Relaxed structures from a DFT study of an adlayer of atomic P on Al-terminated RuAl(100)

They can include metastable forms and reference structures, such as a clean host or a free molecule. Learned potentials proposed many of the starting structures, and made any amorphous part.

A slab (Al48PRu36), relaxed in rev-vdW-DF2 with the first 48 atoms held:
85
Lattice="10.7907 0 0 -4.1503 9.9606 0 0 0 25" pbc="T T F"
Al 0 0 6
Al 4.15 0.83 6
Al 8.3 1.66 6
Al 1.66 2.49 6
Al 5.81 3.32 6
Al -0.83 4.15 6
Al 3.32 4.98 6
Al 7.471 5.81 6
Al 0.83 6.64 6
Al 4.98 7.471 6
Al -1.66 8.3 6
Al 2.49 9.131 6
Ru 2.075 0.415 7.496
Ru 6.225 1.245 7.496
Ru -0.415 2.075 7.496
Ru 3.735 2.905 7.496
Ru 7.886 3.735 7.496
Ru 1.245 4.565 7.496
Ru 5.395 5.395 7.496
Ru -1.245 6.225 7.496
Ru 2.905 7.056 7.496
Ru 7.055 7.886 7.496
Ru 0.415 8.716 7.496
Ru 4.565 9.546 7.496
Al 0 0 8.993
Al 4.15 0.83 8.993
Al 8.3 1.66 8.993
Al 1.66 2.49 8.993
Al 5.81 3.32 8.993
Al -0.83 4.15 8.993
Al 3.32 4.98 8.993
Al 7.471 5.81 8.993
Al 0.83 6.64 8.993
Al 4.98 7.471 8.993
Al -1.66 8.3 8.993
Al 2.49 9.131 8.993
Ru 2.075 0.415 10.489
Ru 6.225 1.245 10.489
Ru -0.415 2.075 10.489
Ru 3.735 2.905 10.489
Ru 7.886 3.735 10.489
Ru 1.245 4.565 10.489
Ru 5.395 5.395 10.489
Ru -1.245 6.225 10.489
Ru 2.905 7.056 10.489
Ru 7.055 7.886 10.489
Ru 0.415 8.716 10.489
Ru 4.565 9.546 10.489
Al 4.149 0.848 11.979
Al 8.292 1.664 11.971
Al 1.666 2.488 11.97
Al 5.809 3.304 11.979
Al -0.837 4.157 11.97
Al 3.323 4.966 11.97
Al 7.485 5.818 11.979
Al 0.813 6.639 11.97
Al 4.996 7.473 11.971
Al -1.677 8.295 11.979
Al 2.484 9.147 11.97
Al -4.146 9.956 11.97
Ru 2.904 7.057 13.436
Ru 2.065 0.422 13.536
Ru -0.417 2.077 13.519
Ru 7.891 3.732 13.536
Ru 1.248 4.574 13.501
Ru 5.393 5.397 13.5
Ru 0.413 8.716 13.501
Ru 4.559 9.54 13.501
Ru 6.226 1.23 13.566
Ru 3.731 2.923 13.565
Ru -1.232 6.231 13.564
Ru 7.037 7.883 13.566
Al 10.765 0.002 14.795
Al 4.145 0.815 14.797
Al 8.306 1.64 14.795
Al 1.649 2.514 14.795
Al 5.811 3.339 14.797
Al -0.81 4.153 14.795
Al 7.454 5.803 14.797
Al -1.649 8.311 14.797
Al 3.311 5.022 14.862
Al 0.867 6.651 14.861
Al 4.938 7.463 14.866
Al 2.494 9.09 14.863
P 2.902 7.055 16.234

A slab (Al48P4Ru36), relaxed in rev-vdW-DF2 with the first 48 atoms held:
88
Lattice="10.7907 0 0 -4.1503 9.9606 0 0 0 25" pbc="T T F"
Al 0 0 6
Al 4.15 0.83 6
Al 8.3 1.66 6
Al 1.66 2.49 6
Al 5.81 3.32 6
Al -0.83 4.15 6
Al 3.32 4.98 6
Al 7.471 5.81 6
Al 0.83 6.64 6
Al 4.98 7.471 6
Al -1.66 8.3 6
Al 2.49 9.131 6
Ru 2.075 0.415 7.496
Ru 6.225 1.245 7.496
Ru -0.415 2.075 7.496
Ru 3.735 2.905 7.496
Ru 7.886 3.735 7.496
Ru 1.245 4.565 7.496
Ru 5.395 5.395 7.496
Ru -1.245 6.225 7.496
Ru 2.905 7.056 7.496
Ru 7.055 7.886 7.496
Ru 0.415 8.716 7.496
Ru 4.565 9.546 7.496
Al 0 0 8.993
Al 4.15 0.83 8.993
Al 8.3 1.66 8.993
Al 1.66 2.49 8.993
Al 5.81 3.32 8.993
Al -0.83 4.15 8.993
Al 3.32 4.98 8.993
Al 7.471 5.81 8.993
Al 0.83 6.64 8.993
Al 4.98 7.471 8.993
Al -1.66 8.3 8.993
Al 2.49 9.131 8.993
Ru 2.075 0.415 10.489
Ru 6.225 1.245 10.489
Ru -0.415 2.075 10.489
Ru 3.735 2.905 10.489
Ru 7.886 3.735 10.489
Ru 1.245 4.565 10.489
Ru 5.395 5.395 10.489
Ru -1.245 6.225 10.489
Ru 2.905 7.056 10.489
Ru 7.055 7.886 10.489
Ru 0.415 8.716 10.489
Ru 4.565 9.546 10.489
Al 0 0 11.963
Al 4.171 0.831 11.987
Al 8.293 1.679 11.987
Al 1.66 2.49 11.963
Al 5.817 3.301 11.987
Al -0.851 4.149 11.987
Al 3.32 4.98 11.963
Al 7.491 5.811 11.987
Al 0.823 6.66 11.987
Al 4.98 7.47 11.963
Al -1.653 8.281 11.987
Al 2.47 9.13 11.987
Ru 2.071 0.418 13.485
Ru -0.402 2.066 13.459
Ru 3.722 2.914 13.459
Ru 1.249 4.562 13.485
Ru 5.391 5.398 13.485
Ru 2.918 7.047 13.458
Ru 7.042 7.894 13.458
Ru 4.57 9.543 13.485
Ru 6.242 1.234 13.571
Ru 7.869 3.746 13.571
Ru -1.229 6.214 13.572
Ru 0.398 8.727 13.571
Al 0 0 14.92
Al 4.116 0.859 14.885
Al 8.34 1.64 14.885
Al 1.66 2.49 14.919
Al 5.77 3.34 14.885
Al -0.796 4.121 14.885
Al 3.32 4.98 14.919
Al 7.436 5.84 14.884
Al 0.87 6.621 14.884
Al 4.98 7.47 14.92
Al -1.7 8.32 14.885
Al 2.524 9.101 14.884
P -0.447 2.096 16.231
P 3.766 2.884 16.231
P 2.874 7.076 16.231
P 7.086 7.866 16.23

A slab (Al48P4Ru36), relaxed in rev-vdW-DF2 with the first 48 atoms held:
88
Lattice="10.7907 0 0 -4.1503 9.9606 0 0 0 25" pbc="T T F"
Al 0 0 6
Al 4.15 0.83 6
Al 8.3 1.66 6
Al 1.66 2.49 6
Al 5.81 3.32 6
Al -0.83 4.15 6
Al 3.32 4.98 6
Al 7.471 5.81 6
Al 0.83 6.64 6
Al 4.98 7.471 6
Al -1.66 8.3 6
Al 2.49 9.131 6
Ru 2.075 0.415 7.496
Ru 6.225 1.245 7.496
Ru -0.415 2.075 7.496
Ru 3.735 2.905 7.496
Ru 7.886 3.735 7.496
Ru 1.245 4.565 7.496
Ru 5.395 5.395 7.496
Ru -1.245 6.225 7.496
Ru 2.905 7.056 7.496
Ru 7.055 7.886 7.496
Ru 0.415 8.716 7.496
Ru 4.565 9.546 7.496
Al 0 0 8.993
Al 4.15 0.83 8.993
Al 8.3 1.66 8.993
Al 1.66 2.49 8.993
Al 5.81 3.32 8.993
Al -0.83 4.15 8.993
Al 3.32 4.98 8.993
Al 7.471 5.81 8.993
Al 0.83 6.64 8.993
Al 4.98 7.471 8.993
Al -1.66 8.3 8.993
Al 2.49 9.131 8.993
Ru 2.075 0.415 10.489
Ru 6.225 1.245 10.489
Ru -0.415 2.075 10.489
Ru 3.735 2.905 10.489
Ru 7.886 3.735 10.489
Ru 1.245 4.565 10.489
Ru 5.395 5.395 10.489
Ru -1.245 6.225 10.489
Ru 2.905 7.056 10.489
Ru 7.055 7.886 10.489
Ru 0.415 8.716 10.489
Ru 4.565 9.546 10.489
Al 4.166 0.827 11.978
Al 8.299 1.642 11.974
Al 1.661 2.501 11.978
Al 5.795 3.312 11.974
Al -0.806 4.155 11.966
Al 3.311 4.975 11.983
Al 7.466 5.834 11.966
Al 0.823 6.633 11.987
Al 4.99 7.476 11.978
Al -1.664 8.291 11.987
Al 2.481 9.144 11.978
Al 6.639 9.951 11.983
Ru -0.418 2.07 13.448
Ru 5.392 5.391 13.448
Ru 2.096 0.425 13.501
Ru 6.239 1.266 13.486
Ru 3.725 2.879 13.538
Ru 7.893 3.747 13.454
Ru -1.266 6.193 13.521
Ru 2.907 7.079 13.501
Ru 0.408 8.704 13.475
Ru 4.545 9.526 13.538
Ru 1.253 4.575 13.55
Ru 7.062 7.896 13.551
Al -0.005 0.027 14.865
Al 4.193 0.799 14.926
Al 8.334 1.7 14.912
Al 1.656 2.48 14.889
Al 5.834 3.367 14.911
Al -0.836 4.107 14.867
Al 3.347 4.986 14.865
Al 7.433 5.788 14.867
Al 0.829 6.622 14.883
Al 4.973 7.463 14.889
Al -1.676 8.293 14.883
Al 2.445 9.158 14.926
P 6.322 1.391 16.21
P -0.336 2.073 16.221
P 5.363 5.468 16.221
P 0.287 8.522 16.231

A slab (Al48P6Ru36), relaxed in rev-vdW-DF2 with the first 48 atoms held:
90
Lattice="10.7907 0 0 -4.1503 9.9606 0 0 0 25" pbc="T T F"
Al 0 0 6
Al 4.15 0.83 6
Al 8.3 1.66 6
Al 1.66 2.49 6
Al 5.81 3.32 6
Al -0.83 4.15 6
Al 3.32 4.98 6
Al 7.471 5.81 6
Al 0.83 6.64 6
Al 4.98 7.471 6
Al -1.66 8.3 6
Al 2.49 9.131 6
Ru 2.075 0.415 7.496
Ru 6.225 1.245 7.496
Ru -0.415 2.075 7.496
Ru 3.735 2.905 7.496
Ru 7.886 3.735 7.496
Ru 1.245 4.565 7.496
Ru 5.395 5.395 7.496
Ru -1.245 6.225 7.496
Ru 2.905 7.056 7.496
Ru 7.055 7.886 7.496
Ru 0.415 8.716 7.496
Ru 4.565 9.546 7.496
Al 0 0 8.993
Al 4.15 0.83 8.993
Al 8.3 1.66 8.993
Al 1.66 2.49 8.993
Al 5.81 3.32 8.993
Al -0.83 4.15 8.993
Al 3.32 4.98 8.993
Al 7.471 5.81 8.993
Al 0.83 6.64 8.993
Al 4.98 7.471 8.993
Al -1.66 8.3 8.993
Al 2.49 9.131 8.993
Ru 2.075 0.415 10.489
Ru 6.225 1.245 10.489
Ru -0.415 2.075 10.489
Ru 3.735 2.905 10.489
Ru 7.886 3.735 10.489
Ru 1.245 4.565 10.489
Ru 5.395 5.395 10.489
Ru -1.245 6.225 10.489
Ru 2.905 7.056 10.489
Ru 7.055 7.886 10.489
Ru 0.415 8.716 10.489
Ru 4.565 9.546 10.489
Al 4.176 0.832 11.978
Al 8.314 1.68 11.979
Al 1.652 2.514 11.978
Al 5.818 3.296 11.978
Al -0.843 4.131 11.979
Al 3.295 4.978 11.978
Al 7.496 5.812 11.978
Al 0.843 6.66 11.979
Al 4.973 7.495 11.978
Al -1.652 8.276 11.978
Al 2.477 9.111 11.979
Al 6.615 9.959 11.978
Ru 2.075 0.415 13.441
Ru 5.395 5.395 13.442
Ru 6.266 1.218 13.53
Ru -0.399 2.065 13.496
Ru 3.735 2.905 13.467
Ru 7.87 3.746 13.496
Ru 1.205 4.592 13.53
Ru -1.205 6.198 13.529
Ru 2.921 7.045 13.497
Ru 7.055 7.886 13.467
Ru 0.399 8.726 13.496
Ru 4.525 9.572 13.529
Al 4.133 0.858 14.924
Al 1.693 2.484 14.923
Al 5.777 3.326 14.923
Al 3.338 4.952 14.923
Al 7.452 5.839 14.923
Al 5.013 7.465 14.923
Al -1.693 8.306 14.923
Al -4.132 9.933 14.923
Al 8.323 1.694 14.963
Al -0.852 4.117 14.964
Al 0.852 6.674 14.963
Al 2.468 9.097 14.963
P -0.288 1.99 16.223
P 3.735 2.905 16.235
P 7.757 3.821 16.223
P 3.033 6.97 16.223
P 7.055 7.886 16.235
P 0.287 8.8 16.223

A slab (Al48P6Ru36), relaxed in rev-vdW-DF2 with the first 48 atoms held:
90
Lattice="10.7907 0 0 -4.1503 9.9606 0 0 0 25" pbc="T T F"
Al 0 0 6
Al 4.15 0.83 6
Al 8.3 1.66 6
Al 1.66 2.49 6
Al 5.81 3.32 6
Al -0.83 4.15 6
Al 3.32 4.98 6
Al 7.471 5.81 6
Al 0.83 6.64 6
Al 4.98 7.471 6
Al -1.66 8.3 6
Al 2.49 9.131 6
Ru 2.075 0.415 7.496
Ru 6.225 1.245 7.496
Ru -0.415 2.075 7.496
Ru 3.735 2.905 7.496
Ru 7.886 3.735 7.496
Ru 1.245 4.565 7.496
Ru 5.395 5.395 7.496
Ru -1.245 6.225 7.496
Ru 2.905 7.056 7.496
Ru 7.055 7.886 7.496
Ru 0.415 8.716 7.496
Ru 4.565 9.546 7.496
Al 0 0 8.993
Al 4.15 0.83 8.993
Al 8.3 1.66 8.993
Al 1.66 2.49 8.993
Al 5.81 3.32 8.993
Al -0.83 4.15 8.993
Al 3.32 4.98 8.993
Al 7.471 5.81 8.993
Al 0.83 6.64 8.993
Al 4.98 7.471 8.993
Al -1.66 8.3 8.993
Al 2.49 9.131 8.993
Ru 2.075 0.415 10.489
Ru 6.225 1.245 10.489
Ru -0.415 2.075 10.489
Ru 3.735 2.905 10.489
Ru 7.886 3.735 10.489
Ru 1.245 4.565 10.489
Ru 5.395 5.395 10.489
Ru -1.245 6.225 10.489
Ru 2.905 7.056 10.489
Ru 7.055 7.886 10.489
Ru 0.415 8.716 10.489
Ru 4.565 9.546 10.489
Al 0.004 0.011 12.002
Al 4.121 0.824 11.976
Al 8.342 1.665 11.977
Al 1.652 2.482 12.002
Al 5.81 3.321 11.958
Al -0.819 4.11 11.977
Al 3.307 4.97 11.968
Al 7.47 5.81 11.958
Al 0.846 6.665 11.964
Al 4.985 7.487 11.968
Al -1.666 8.33 11.976
Al 2.474 9.106 11.964
Ru 6.23 1.241 13.446
Ru -1.24 6.223 13.446
Ru 3.754 2.891 13.477
Ru 7.886 3.735 13.451
Ru 1.23 4.615 13.516
Ru 5.392 5.398 13.452
Ru 2.919 7.046 13.532
Ru 7.076 7.874 13.477
Ru 0.395 8.729 13.476
Ru 4.513 9.54 13.516
Ru -0.385 2.055 13.625
Ru 2.06 0.425 13.72
Al 4.276 0.85 14.94
Al 8.23 1.657 14.876
Al 1.739 2.706 14.897
Al 5.855 3.333 14.881
Al -0.854 4.216 14.876
Al 3.352 4.986 14.856
Al 7.476 5.764 14.881
Al 0.812 6.662 14.869
Al 4.988 7.439 14.856
Al -1.63 8.177 14.94
Al 2.463 9.139 14.869
Al 6.471 9.805 14.897
P 1.812 0.59 16.187
P 3.86 2.99 16.22
P 7.94 3.699 16.201
P 7.025 7.738 16.22
P 0.489 8.666 16.228
P -0.104 1.868 16.26

A slab (Al48P6Ru36), relaxed in rev-vdW-DF2 with the first 48 atoms held:
90
Lattice="10.7907 0 0 -4.1503 9.9606 0 0 0 25" pbc="T T F"
Al 0 0 6
Al 4.15 0.83 6
Al 8.3 1.66 6
Al 1.66 2.49 6
Al 5.81 3.32 6
Al -0.83 4.15 6
Al 3.32 4.98 6
Al 7.471 5.81 6
Al 0.83 6.64 6
Al 4.98 7.471 6
Al -1.66 8.3 6
Al 2.49 9.131 6
Ru 2.075 0.415 7.496
Ru 6.225 1.245 7.496
Ru -0.415 2.075 7.496
Ru 3.735 2.905 7.496
Ru 7.886 3.735 7.496
Ru 1.245 4.565 7.496
Ru 5.395 5.395 7.496
Ru -1.245 6.225 7.496
Ru 2.905 7.056 7.496
Ru 7.055 7.886 7.496
Ru 0.415 8.716 7.496
Ru 4.565 9.546 7.496
Al 0 0 8.993
Al 4.15 0.83 8.993
Al 8.3 1.66 8.993
Al 1.66 2.49 8.993
Al 5.81 3.32 8.993
Al -0.83 4.15 8.993
Al 3.32 4.98 8.993
Al 7.471 5.81 8.993
Al 0.83 6.64 8.993
Al 4.98 7.471 8.993
Al -1.66 8.3 8.993
Al 2.49 9.131 8.993
Ru 2.075 0.415 10.489
Ru 6.225 1.245 10.489
Ru -0.415 2.075 10.489
Ru 3.735 2.905 10.489
Ru 7.886 3.735 10.489
Ru 1.245 4.565 10.489
Ru 5.395 5.395 10.489
Ru -1.245 6.225 10.489
Ru 2.905 7.056 10.489
Ru 7.055 7.886 10.489
Ru 0.415 8.716 10.489
Ru 4.565 9.546 10.489
Al 10.769 0.018 11.988
Al 4.152 0.828 11.962
Al 8.323 1.689 11.995
Al 1.635 2.501 11.986
Al 5.828 3.318 11.984
Al -0.839 4.13 11.998
Al 3.319 4.982 11.975
Al 7.474 5.791 11.978
Al 0.851 6.654 11.977
Al 4.976 7.471 11.976
Al -1.656 8.304 11.959
Al 2.485 9.106 11.973
Ru 3.726 2.889 13.446
Ru 7.065 7.882 13.439
Ru 2.069 0.411 13.482
Ru 6.226 1.227 13.487
Ru 1.256 4.595 13.515
Ru 5.399 5.381 13.494
Ru -1.238 6.246 13.475
Ru 0.405 8.729 13.467
Ru 4.537 9.536 13.519
Ru -0.412 2.093 13.579
Ru 7.888 3.752 13.577
Ru 2.927 7.044 13.566
Al 4.124 0.819 14.926
Al 8.278 1.642 14.869
Al 1.706 2.49 14.93
Al 5.741 3.241 14.908
Al -0.771 4.274 14.944
Al 3.341 4.941 14.884
Al 7.487 5.886 14.924
Al 0.805 6.664 14.882
Al 5.023 7.456 14.88
Al -1.663 8.315 14.925
Al 2.461 9.141 14.896
Al 6.638 9.886 14.898
P -0.243 1.929 16.247
P 3.729 2.92 16.247
P 7.023 7.909 16.245
P 0.464 8.682 16.229
P 7.629 3.909 16.251
P -1.159 3.721 17.234

A slab (Al48P6Ru36), relaxed in rev-vdW-DF2 with the first 48 atoms held:
90
Lattice="10.7907 0 0 -4.1503 9.9606 0 0 0 25" pbc="T T F"
Al 0 0 6
Al 4.15 0.83 6
Al 8.3 1.66 6
Al 1.66 2.49 6
Al 5.81 3.32 6
Al -0.83 4.15 6
Al 3.32 4.98 6
Al 7.471 5.81 6
Al 0.83 6.64 6
Al 4.98 7.471 6
Al -1.66 8.3 6
Al 2.49 9.131 6
Ru 2.075 0.415 7.496
Ru 6.225 1.245 7.496
Ru -0.415 2.075 7.496
Ru 3.735 2.905 7.496
Ru 7.886 3.735 7.496
Ru 1.245 4.565 7.496
Ru 5.395 5.395 7.496
Ru -1.245 6.225 7.496
Ru 2.905 7.056 7.496
Ru 7.055 7.886 7.496
Ru 0.415 8.716 7.496
Ru 4.565 9.546 7.496
Al 0 0 8.993
Al 4.15 0.83 8.993
Al 8.3 1.66 8.993
Al 1.66 2.49 8.993
Al 5.81 3.32 8.993
Al -0.83 4.15 8.993
Al 3.32 4.98 8.993
Al 7.471 5.81 8.993
Al 0.83 6.64 8.993
Al 4.98 7.471 8.993
Al -1.66 8.3 8.993
Al 2.49 9.131 8.993
Ru 2.075 0.415 10.489
Ru 6.225 1.245 10.489
Ru -0.415 2.075 10.489
Ru 3.735 2.905 10.489
Ru 7.886 3.735 10.489
Ru 1.245 4.565 10.489
Ru 5.395 5.395 10.489
Ru -1.245 6.225 10.489
Ru 2.905 7.056 10.489
Ru 7.055 7.886 10.489
Ru 0.415 8.716 10.489
Ru 4.565 9.546 10.489
Al 4.148 0.8 11.961
Al 8.29 1.664 11.964
Al 1.669 2.494 11.959
Al 5.806 3.357 11.977
Al -0.837 4.159 11.964
Al 3.325 4.992 11.994
Al 7.434 5.8 11.977
Al 0.856 6.647 11.986
Al 4.972 7.461 11.994
Al -1.633 8.315 11.962
Al 2.495 9.103 11.986
Al 6.641 9.951 11.959
Ru -0.408 2.071 13.449
Ru 2.078 0.413 13.453
Ru 6.208 1.249 13.476
Ru 3.748 2.862 13.482
Ru 7.876 3.741 13.464
Ru 1.227 4.558 13.473
Ru -1.256 6.239 13.476
Ru 7.1 7.89 13.482
Ru 4.566 9.566 13.473
Ru 5.353 5.423 13.63
Ru 0.438 8.7 13.562
Ru 2.931 7.038 13.692
Al 0.033 0.049 14.899
Al 4.132 0.828 14.885
Al 8.329 1.716 14.883
Al 1.627 2.442 14.898
Al 5.81 3.269 14.875
Al -0.871 4.102 14.882
Al 3.239 4.743 14.899
Al 7.518 5.83 14.874
Al 0.73 6.59 14.885
Al 5.168 7.636 14.898
Al -1.665 8.319 14.885
Al 2.5 9.241 14.885
P 3.089 6.932 16.143
P 2.139 0.373 16.23
P 7.785 3.802 16.202
P 1.11 4.533 16.214
P 4.544 9.684 16.214
P 5.007 5.654 16.302

A slab (Al48P10Ru36), relaxed in rev-vdW-DF2 with the first 48 atoms held:
94
Lattice="10.7907 0 0 -4.1503 9.9606 0 0 0 25" pbc="T T F"
Al 0 0 6
Al 4.15 0.83 6
Al 8.3 1.66 6
Al 1.66 2.49 6
Al 5.81 3.32 6
Al -0.83 4.15 6
Al 3.32 4.98 6
Al 7.471 5.81 6
Al 0.83 6.64 6
Al 4.98 7.471 6
Al -1.66 8.3 6
Al 2.49 9.131 6
Ru 2.075 0.415 7.496
Ru 6.225 1.245 7.496
Ru -0.415 2.075 7.496
Ru 3.735 2.905 7.496
Ru 7.886 3.735 7.496
Ru 1.245 4.565 7.496
Ru 5.395 5.395 7.496
Ru -1.245 6.225 7.496
Ru 2.905 7.056 7.496
Ru 7.055 7.886 7.496
Ru 0.415 8.716 7.496
Ru 4.565 9.546 7.496
Al 0 0 8.993
Al 4.15 0.83 8.993
Al 8.3 1.66 8.993
Al 1.66 2.49 8.993
Al 5.81 3.32 8.993
Al -0.83 4.15 8.993
Al 3.32 4.98 8.993
Al 7.471 5.81 8.993
Al 0.83 6.64 8.993
Al 4.98 7.471 8.993
Al -1.66 8.3 8.993
Al 2.49 9.131 8.993
Ru 2.075 0.415 10.489
Ru 6.225 1.245 10.489
Ru -0.415 2.075 10.489
Ru 3.735 2.905 10.489
Ru 7.886 3.735 10.489
Ru 1.245 4.565 10.489
Ru 5.395 5.395 10.489
Ru -1.245 6.225 10.489
Ru 2.905 7.056 10.489
Ru 7.055 7.886 10.489
Ru 0.415 8.716 10.489
Ru 4.565 9.546 10.489
Al 1.671 2.484 11.946
Al 3.322 4.974 11.938
Al 4.201 0.846 11.958
Al 8.29 1.652 12.008
Al 5.833 3.288 11.984
Al -0.868 4.147 11.977
Al 7.488 5.815 11.979
Al 0.815 6.644 11.952
Al 4.971 7.51 11.972
Al -1.702 8.266 11.96
Al 2.509 9.159 11.99
Al 6.619 9.954 11.988
Ru 2.121 0.394 13.428
Ru 1.259 4.573 13.421
Ru 5.397 5.411 13.399
Ru 0.393 8.714 13.426
Ru -0.378 2.092 13.457
Ru 3.737 2.862 13.476
Ru -1.27 6.211 13.475
Ru 2.875 7.055 13.473
Ru 7.883 3.701 13.617
Ru 7.009 7.928 13.607
Ru 4.553 9.529 13.638
Ru 6.24 1.279 13.686
Al 3.311 4.968 14.785
Al -1.603 8.311 14.847
Al 0.24 0.155 14.906
Al 4.055 0.718 14.93
Al 1.707 2.519 14.855
Al 5.63 3.54 14.867
Al -0.705 4.205 14.929
Al 7.419 5.812 14.885
Al 0.752 6.631 14.854
Al 4.898 7.26 14.861
Al 2.327 9.041 14.867
Al 8.555 1.699 14.971
P 6.395 1.538 16.095
P 4.654 9.457 16.105
P -1.383 6.307 16.192
P -0.182 2.24 16.255
P 3.553 3.036 16.308
P 7.504 3.557 16.312
P 2.642 6.753 16.291
P 6.543 8.188 16.368
P 4.509 1.261 17.25
P 2.865 8.787 17.217

A slab (Al48P10Ru36), relaxed in rev-vdW-DF2 with the first 48 atoms held:
94
Lattice="10.7907 0 0 -4.1503 9.9606 0 0 0 25" pbc="T T F"
Al 0 0 6
Al 4.15 0.83 6
Al 8.3 1.66 6
Al 1.66 2.49 6
Al 5.81 3.32 6
Al -0.83 4.15 6
Al 3.32 4.98 6
Al 7.471 5.81 6
Al 0.83 6.64 6
Al 4.98 7.471 6
Al -1.66 8.3 6
Al 2.49 9.131 6
Ru 2.075 0.415 7.496
Ru 6.225 1.245 7.496
Ru -0.415 2.075 7.496
Ru 3.735 2.905 7.496
Ru 7.886 3.735 7.496
Ru 1.245 4.565 7.496
Ru 5.395 5.395 7.496
Ru -1.245 6.225 7.496
Ru 2.905 7.056 7.496
Ru 7.055 7.886 7.496
Ru 0.415 8.716 7.496
Ru 4.565 9.546 7.496
Al 0 0 8.993
Al 4.15 0.83 8.993
Al 8.3 1.66 8.993
Al 1.66 2.49 8.993
Al 5.81 3.32 8.993
Al -0.83 4.15 8.993
Al 3.32 4.98 8.993
Al 7.471 5.81 8.993
Al 0.83 6.64 8.993
Al 4.98 7.471 8.993
Al -1.66 8.3 8.993
Al 2.49 9.131 8.993
Ru 2.075 0.415 10.489
Ru 6.225 1.245 10.489
Ru -0.415 2.075 10.489
Ru 3.735 2.905 10.489
Ru 7.886 3.735 10.489
Ru 1.245 4.565 10.489
Ru 5.395 5.395 10.489
Ru -1.245 6.225 10.489
Ru 2.905 7.056 10.489
Ru 7.055 7.886 10.489
Ru 0.415 8.716 10.489
Ru 4.565 9.546 10.489
Al 1.649 2.493 11.93
Al 3.328 4.968 11.931
Al 10.741 0.007 11.966
Al 4.189 0.806 11.984
Al 8.29 1.667 12.008
Al 5.845 3.27 11.982
Al -0.861 4.165 11.989
Al 7.526 5.813 11.979
Al 0.82 6.666 11.977
Al 4.971 7.503 11.953
Al -1.656 8.285 11.97
Al 2.476 9.14 12
Ru 2.043 0.445 13.409
Ru 3.735 2.892 13.423
Ru 1.266 4.55 13.404
Ru 5.413 5.376 13.402
Ru 2.949 7.013 13.442
Ru 7.02 7.881 13.437
Ru -0.39 2.084 13.531
Ru 7.891 3.782 13.567
Ru -1.207 6.289 13.633
Ru 0.38 8.7 13.556
Ru 4.533 9.552 13.628
Ru 6.214 1.22 13.677
Al 3.975 0.862 14.915
Al 8.38 1.8 14.85
Al 1.719 2.563 14.886
Al 5.706 3.378 14.9
Al -0.692 4.205 14.883
Al 3.359 4.907 14.872
Al 7.422 5.912 14.92
Al 1.04 6.46 14.911
Al 4.998 7.343 14.907
Al -1.837 8.457 14.871
Al 2.414 8.901 14.894
Al -4.108 9.915 14.874
P 0.203 8.687 16.149
P 6.535 0.997 16.207
P -0.167 1.948 16.227
P 3.716 2.886 16.238
P 7.655 3.957 16.215
P 3.077 6.839 16.241
P 6.916 7.919 16.228
P 4.274 9.737 16.227
P -0.879 6.645 16.255
P -1.145 3.729 17.206

A slab (Al48P10Ru36), relaxed in rev-vdW-DF2 with the first 48 atoms held:
94
Lattice="10.7907 0 0 -4.1503 9.9606 0 0 0 25" pbc="T T F"
Al 0 0 6
Al 4.15 0.83 6
Al 8.3 1.66 6
Al 1.66 2.49 6
Al 5.81 3.32 6
Al -0.83 4.15 6
Al 3.32 4.98 6
Al 7.471 5.81 6
Al 0.83 6.64 6
Al 4.98 7.471 6
Al -1.66 8.3 6
Al 2.49 9.131 6
Ru 2.075 0.415 7.496
Ru 6.225 1.245 7.496
Ru -0.415 2.075 7.496
Ru 3.735 2.905 7.496
Ru 7.886 3.735 7.496
Ru 1.245 4.565 7.496
Ru 5.395 5.395 7.496
Ru -1.245 6.225 7.496
Ru 2.905 7.056 7.496
Ru 7.055 7.886 7.496
Ru 0.415 8.716 7.496
Ru 4.565 9.546 7.496
Al 0 0 8.993
Al 4.15 0.83 8.993
Al 8.3 1.66 8.993
Al 1.66 2.49 8.993
Al 5.81 3.32 8.993
Al -0.83 4.15 8.993
Al 3.32 4.98 8.993
Al 7.471 5.81 8.993
Al 0.83 6.64 8.993
Al 4.98 7.471 8.993
Al -1.66 8.3 8.993
Al 2.49 9.131 8.993
Ru 2.075 0.415 10.489
Ru 6.225 1.245 10.489
Ru -0.415 2.075 10.489
Ru 3.735 2.905 10.489
Ru 7.886 3.735 10.489
Ru 1.245 4.565 10.489
Ru 5.395 5.395 10.489
Ru -1.245 6.225 10.489
Ru 2.905 7.056 10.489
Ru 7.055 7.886 10.489
Ru 0.415 8.716 10.489
Ru 4.565 9.546 10.489
Al 1.656 2.445 11.95
Al 3.338 4.994 11.916
Al 4.977 7.464 11.922
Al 0.038 0.003 11.96
Al 4.166 0.806 12.011
Al 8.304 1.691 11.979
Al 5.828 3.299 11.971
Al -0.864 4.143 11.963
Al 7.51 5.787 11.981
Al 0.789 6.701 11.986
Al -1.642 8.308 12.004
Al 2.427 9.158 11.988
Ru 3.693 2.926 13.42
Ru 1.28 4.588 13.361
Ru 5.383 5.41 13.408
Ru 2.903 7.063 13.422
Ru 7.028 7.863 13.441
Ru 4.566 9.519 13.392
Ru -0.375 2.052 13.513
Ru 6.279 1.29 13.627
Ru 7.884 3.72 13.612
Ru -1.25 6.196 13.594
Ru 2.08 0.412 13.676
Ru 0.389 8.724 13.684
Al -0.686 4.121 14.745
Al 5.601 3.467 14.843
Al 4.231 1.031 14.884
Al 8.468 1.496 14.864
Al 1.686 2.668 14.888
Al 3.332 5.063 14.864
Al 7.321 5.846 14.923
Al 0.951 6.524 14.928
Al 4.939 7.441 14.879
Al -1.812 8.171 14.894
Al 2.605 9.1 14.866
Al 6.528 9.834 14.863
P 7.699 3.728 16.1
P 2.346 0.268 16.223
P -0.186 2.052 16.241
P 3.601 3.116 16.24
P 2.953 7.139 16.227
P 6.872 7.88 16.246
P 0.092 8.967 16.222
P 6.648 1.688 16.328
P -0.94 6.031 16.319
P -1.165 3.898 17.217
